Relaxed surfaces of Li4F3 (P4/mmm)

Miller indices refer to the conventional cell with roughly a = 2.8 Å, c = 7.9 Å. A slab's termination, or an adsorbate's site, needn't be the most stable one. Unless it was free, the lattice is the bulk crystal's, which may come from another functional.

A (001) slab (6 F and 8 Li atoms, net moment 0.5 μB), relaxed in r2SCAN with the first 7 atoms held:
14
Lattice="2.8299 0 0 0 2.8299 0 0 0 28.9712" pbc="T T F"
Li 0 0 11.333
F 1.415 1.415 11.333
F 0 0 13.335
Li 1.415 1.415 13.306
Li 0 0 15.636
F 0 0 17.938
Li 1.415 1.415 17.967
Li 0 0 6.984
F 0 0 9.33
Li 1.415 1.415 9.37
Li 0 0 19.947
F 1.415 1.415 19.939
F 0 0 21.945
Li 1.415 1.415 21.884
